Relaxed structures: R-3m Ba2NF(10-14) on Pm-3m BaSnO3(110)

3 cells of Ba2NF(10-14) on 4 of BaSnO3(110), with [20-2-1] along [001]; the film is strained by +2.9% and −2.2% in the plane and −0.1% along its normal. The learned potential PET-MAD placed the film on the substrate, for up to three pairs of terminations. DFT then relaxed up to 6 Å on each side of the interface, with the rest of the substrate held and the rest of the film rigid, and the same atoms of each slab alone.

The interface (76 Ba, 24 F, 24 N, 84 O and 28 Sn atoms), relaxed in r2SCAN+rVV10:
236
Lattice="8.2465 0 0 0 11.6624 0 0 0 56" pbc="T T F"
O 2.063 4.471 7.019
O 6.186 4.471 7.019
O 2.063 10.302 7.019
O 6.186 10.302 7.019
Ba 0.001 5.684 8.027
Ba 4.124 5.684 8.027
Ba 0.001 11.515 8.027
Ba 4.124 11.515 8.027
O 0.001 2.621 8.171
O 4.124 2.621 8.171
O 0.001 8.452 8.171
O 4.124 8.452 8.171
Sn 2.063 2.974 8.268
Sn 6.186 2.974 8.268
Sn 2.063 8.805 8.268
Sn 6.186 8.805 8.268
O 2.062 1.304 9.466
O 6.185 1.304 9.466
O 2.062 7.136 9.466
O 6.185 7.136 9.466
O 2.058 4.23 9.839
O 6.181 4.23 9.839
O 2.058 10.061 9.839
O 6.181 10.061 9.839
O -0.001 0.017 11.098
O 4.123 0.017 11.098
Ba 4.121 2.889 11.148
Ba 8.244 2.889 11.148
O -0.001 5.848 11.098
Sn 2.061 5.826 11.102
O 4.123 5.848 11.098
Sn 6.184 5.826 11.102
Ba 4.121 8.72 11.148
Ba 8.244 8.72 11.148
Sn 2.061 11.657 11.102
Sn 6.184 11.657 11.102
O 2.062 1.458 12.571
O 6.185 1.458 12.571
O 2.062 4.373 12.571
O 6.185 4.373 12.571
O 2.062 7.289 12.571
O 6.185 7.289 12.571
O 2.062 10.205 12.571
O 6.185 10.205 12.571
Ba 0 0 14.029
Ba 4.123 0 14.029
O 0 2.916 14.029
Sn 2.062 2.916 14.029
O 4.123 2.916 14.029
Sn 6.185 2.916 14.029
Ba 0 5.831 14.029
Ba 4.123 5.831 14.029
O 0 8.747 14.029
Sn 2.062 8.747 14.029
O 4.123 8.747 14.029
Sn 6.185 8.747 14.029
O 2.062 1.458 15.486
O 6.185 1.458 15.486
O 2.062 4.373 15.486
O 6.185 4.373 15.486
O 2.062 7.289 15.486
O 6.185 7.289 15.486
O 2.062 10.205 15.486
O 6.185 10.205 15.486
O 0 0 16.944
Sn 2.062 0 16.944
O 4.123 0 16.944
Sn 6.185 0 16.944
Ba 0 2.916 16.944
Ba 4.123 2.916 16.944
O 0 5.831 16.944
Sn 2.062 5.831 16.944
O 4.123 5.831 16.944
Sn 6.185 5.831 16.944
Ba 0 8.747 16.944
Ba 4.123 8.747 16.944
O 2.062 1.458 18.402
O 6.185 1.458 18.402
O 2.062 4.373 18.402
O 6.185 4.373 18.402
O 2.062 7.289 18.402
O 6.185 7.289 18.402
O 2.062 10.205 18.402
O 6.185 10.205 18.402
Ba 0 0 19.86
Ba 4.123 0 19.86
O 0 2.916 19.86
Sn 2.062 2.916 19.86
O 4.123 2.916 19.86
Sn 6.185 2.916 19.86
Ba 0 5.831 19.86
Ba 4.123 5.831 19.86
O 0 8.747 19.86
Sn 2.062 8.747 19.86
O 4.123 8.747 19.86
Sn 6.185 8.747 19.86
O 2.062 1.458 21.318
O 6.185 1.458 21.318
O 2.062 4.373 21.318
O 6.185 4.373 21.318
O 2.062 7.289 21.318
O 6.185 7.289 21.318
O 2.062 10.205 21.318
O 6.185 10.205 21.318
Ba 0.017 8.731 22.739
Ba 4.107 8.729 22.737
Sn 2.063 0.038 22.778
O 0.019 5.848 22.759
Sn 2.057 5.811 22.764
O 4.095 5.845 22.771
Sn 6.18 5.827 22.751
O 0.021 11.626 22.804
O 4.101 11.639 22.801
Sn 6.181 11.646 22.78
Ba 4.223 2.898 22.866
Ba 8.137 2.899 22.86
O 6.181 4.417 24.143
O 2.07 10.155 24.145
O 6.19 1.331 24.242
O 2.042 4.268 24.258
O 2.05 7.255 24.254
O 6.186 7.311 24.251
O 6.167 10.151 24.3
O 2.059 1.415 24.437
Ba 4.192 5.729 25.514
Ba 8.16 5.774 25.489
Ba 8.22 0.04 25.568
Ba 4.149 0.067 25.594
Sn 2.082 8.845 25.67
Sn 6.169 8.697 25.777
Sn 2.027 3.136 26.006
O 0.15 8.446 26.024
O 3.995 8.366 26.005
O 3.86 2.576 26.619
O 0.271 2.445 26.674
O 2.136 10.305 27.043
Sn 6.094 2.892 27.087
O 1.985 4.873 27.062
O 6.188 4.896 27.077
O 6.156 11.141 27.997
Ba 8.174 9.053 28.743
Ba 4.221 8.983 28.807
Ba 4.133 5.057 29.041
Ba 8.114 5.091 28.965
Ba 8.13 1.161 29.15
Ba 4.009 1.074 29.233
N 6.079 2.91 29.211
N 6.237 7.145 29.32
F 1.964 7.264 29.293
N 6.132 10.939 29.395
F 1.906 2.886 29.499
F 1.732 11.032 29.655
F 8.226 5.024 31.79
Ba 6.028 7.037 31.822
Ba 5.962 3.095 31.872
N 4.061 5.019 31.885
Ba 6.002 10.819 31.928
N 4.118 1.165 31.994
F 8.166 1.199 31.953
Ba 2.235 7.038 31.962
F 8.23 8.945 32.013
Ba 2.183 3.125 32.07
N 4.095 8.937 32.111
Ba 2.211 10.823 32.121
Ba 3.944 1.101 34.787
Ba 0.179 1.264 34.842
N 2.058 3.122 34.82
F 6.182 3.128 34.816
Ba 3.944 4.989 34.787
Ba 0.179 5.152 34.842
N 2.058 7.009 34.82
F 6.182 7.015 34.816
Ba 3.944 8.876 34.787
Ba 0.179 9.039 34.842
N 2.058 10.896 34.82
F 6.182 10.903 34.816
N 0.028 1.178 37.64
F 4.152 1.184 37.637
Ba 1.914 3.045 37.607
N 0.028 5.065 37.64
F 4.152 5.071 37.637
Ba 1.914 6.932 37.607
N 0.028 8.953 37.64
F 4.152 8.959 37.637
Ba 1.914 10.82 37.607
Ba 6.395 3.208 37.662
Ba 6.395 7.096 37.662
Ba 6.395 10.983 37.662
Ba 8.131 1.101 40.427
Ba 8.131 4.989 40.427
Ba 8.131 8.876 40.427
Ba 4.365 1.264 40.482
F 2.122 3.128 40.457
N 6.245 3.122 40.46
Ba 4.365 5.152 40.482
F 2.122 7.015 40.457
N 6.245 7.009 40.46
Ba 4.365 9.039 40.482
F 2.122 10.903 40.457
N 6.245 10.896 40.46
Ba 6.101 3.045 43.247
Ba 6.101 6.932 43.247
Ba 6.101 10.82 43.247
F 0.092 1.184 43.277
N 4.215 1.178 43.28
Ba 2.335 3.208 43.303
F 0.092 5.071 43.277
N 4.215 5.065 43.28
Ba 2.335 7.096 43.303
F 0.092 8.959 43.277
N 4.215 8.953 43.28
Ba 2.335 10.983 43.303
Ba 0.329 1.216 46.136
Ba 4.124 1.219 46.091
Ba 0.329 5.103 46.136
Ba 4.124 5.106 46.091
Ba 0.329 8.991 46.136
Ba 4.124 8.994 46.091
N 2.257 3.154 46.179
F 6.346 3.155 46.23
N 2.257 7.042 46.179
F 6.346 7.043 46.23
N 2.257 10.929 46.179
F 6.346 10.93 46.23
N 0.137 1.239 48.697
N 0.137 5.127 48.697
N 0.137 9.014 48.697
F 4.404 1.216 48.861
Ba 2.083 3.15 48.851
F 4.404 5.104 48.861
Ba 2.083 7.037 48.851
F 4.404 8.991 48.861
Ba 2.083 10.925 48.851
Ba 6.653 3.187 49.02
Ba 6.653 7.075 49.02
Ba 6.653 10.962 49.02

The strained slab of R-3m Ba2NF(10-14) alone (48 Ba, 24 F and 24 N atoms), relaxed in r2SCAN+rVV10:
96
Lattice="8.2465 0 0 0 11.6624 0 0 0 33.6" pbc="T T F"
Ba 7.967 1.042 6.873
Ba 7.962 4.93 6.869
Ba 7.969 8.817 6.874
Ba 4.277 1.034 7.012
F 1.976 3.018 7.024
Ba 4.272 4.921 7.012
F 1.975 6.901 7.024
Ba 4.28 8.809 7.011
F 1.969 10.795 7.025
N 6.229 2.996 7.194
N 6.231 6.884 7.195
N 6.235 10.77 7.196
F 0.002 1.05 9.613
F 0.003 4.935 9.609
F 0.003 8.822 9.614
N 4.083 1.041 9.669
Ba 6.034 2.978 9.749
N 4.082 4.929 9.669
Ba 6.034 6.864 9.749
N 4.084 8.816 9.668
Ba 2.211 2.983 9.756
Ba 2.211 6.871 9.755
Ba 2.212 10.758 9.755
Ba 6.034 10.752 9.751
Ba 3.993 0.989 12.544
Ba 3.993 4.877 12.544
Ba 3.993 8.764 12.544
Ba 0.228 1.153 12.6
N 2.107 3.01 12.577
F 6.231 3.016 12.574
Ba 0.228 5.04 12.6
N 2.107 6.897 12.577
F 6.231 6.903 12.574
Ba 0.228 8.928 12.6
N 2.107 10.785 12.577
F 6.231 10.791 12.574
N 0.077 1.066 15.398
F 4.201 1.072 15.394
Ba 1.963 2.933 15.365
Ba 6.445 3.096 15.42
N 0.077 4.953 15.398
F 4.201 4.959 15.394
Ba 1.963 6.821 15.365
Ba 6.445 6.984 15.42
N 0.077 8.841 15.398
F 4.201 8.847 15.394
Ba 1.963 10.708 15.365
Ba 6.445 10.871 15.42
Ba 8.18 0.989 18.185
Ba 4.415 1.153 18.24
F 2.171 3.016 18.215
N 6.294 3.01 18.218
Ba 8.18 4.877 18.185
Ba 4.415 5.04 18.24
F 2.171 6.903 18.215
N 6.294 6.897 18.218
Ba 8.18 8.764 18.185
Ba 4.415 8.928 18.24
F 2.171 10.791 18.215
N 6.294 10.785 18.218
F 0.141 1.072 21.035
N 4.264 1.066 21.038
Ba 6.15 2.933 21.005
F 0.141 4.959 21.035
N 4.264 4.953 21.038
Ba 6.15 6.821 21.005
F 0.141 8.847 21.035
N 4.264 8.841 21.038
Ba 6.15 10.708 21.005
Ba 2.385 3.096 21.061
Ba 2.385 6.984 21.061
Ba 2.385 10.871 21.061
Ba 4.173 1.107 23.849
Ba 4.173 4.995 23.849
Ba 4.173 8.882 23.849
Ba 0.379 1.104 23.894
N 2.306 3.042 23.937
Ba 0.379 4.991 23.894
N 2.306 6.93 23.937
Ba 0.379 8.879 23.894
N 2.306 10.817 23.937
F 6.396 3.043 23.988
F 6.396 6.931 23.988
F 6.396 10.818 23.988
N 0.186 1.127 26.455
N 0.186 5.015 26.455
N 0.186 8.902 26.455
F 4.453 1.104 26.618
Ba 2.132 3.038 26.608
F 4.453 4.992 26.618
Ba 2.132 6.925 26.608
F 4.453 8.879 26.618
Ba 2.132 10.813 26.608
Ba 6.703 3.075 26.778
Ba 6.703 6.963 26.778
Ba 6.703 10.85 26.778
